Relaxed crystal structures

Ti2ON2 (P1), relaxed in r2SCAN:
{"group": "P1", "cell": {"a": 8.136, "b": 8.163, "c": 8.177, "alpha": 109.53, "beta": 109.42, "gamma": 109.27}, "sites": [["Ti", "1a", 0, 0, 0], ["Ti", "1a", 0.007, 0.4925, 0.5024], ["Ti", "1a", 0.0463, 0.6968, 0.242], ["Ti", "1a", 0.2189, 0.1702, 0.4542], ["Ti", "1a", 0.2597, 0.466, 0.221], ["Ti", "1a", 0.2698, 0.9573, 0.7089], ["Ti", "1a", 0.3009, 0.7449, 0.9567], ["Ti", "1a", 0.4666, 0.2081, 0.17], ["Ti", "1a", 0.4909, 0.9091, 0.4094], ["Ti", "1a", 0.5158, 0.423, 0.9139], ["Ti", "1a", 0.546, 0.708, 0.7505], ["Ti", "1a", 0.7171, 0.6672, 0.4666], ["Ti", "1a", 0.7436, 0.9575, 0.1993], ["Ti", "1a", 0.7565, 0.4658, 0.7055], ["Ti", "1a", 0.7944, 0.2534, 0.963], ["Ti", "1a", 0.9708, 0.2167, 0.6641], ["O", "1a", 0.0277, 0.2174, 0.9294], ["O", "1a", 0.2052, 0.9497, 0.9302], ["O", "1a", 0.21, 0.1893, 0.7183], ["O", "1a", 0.4886, 0.4653, 0.1659], ["O", "1a", 0.7127, 0.1809, 0.669], ["O", "1a", 0.7646, 0.9161, 0.4425], ["O", "1a", 0.9794, 0.735, 0.4732], ["O", "1a", 0.9811, 0.906, 0.1947], ["N", "1a", 0.0197, 0.4465, 0.2456], ["N", "1a", 0.0319, 0.4908, 0.7577], ["N", "1a", 0.2434, 0.6803, 0.1578], ["N", "1a", 0.2626, 0.2266, 0.2521], ["N", "1a", 0.2941, 0.7255, 0.6981], ["N", "1a", 0.3057, 0.9678, 0.4843], ["N", "1a", 0.481, 0.6894, 0.4786], ["N", "1a", 0.48, 0.415, 0.6592], ["N", "1a", 0.5209, 0.6822, 0.9855], ["N", "1a", 0.5281, 0.1813, 0.9391], ["N", "1a", 0.5294, 0.0067, 0.2157], ["N", "1a", 0.7147, 0.4118, 0.433], ["N", "1a", 0.7501, 0.9978, 0.9768], ["N", "1a", 0.7953, 0.5084, 0.9831], ["N", "1a", 0.8106, 0.7343, 0.7482], ["N", "1a", 0.9922, 0.2293, 0.4345]]}
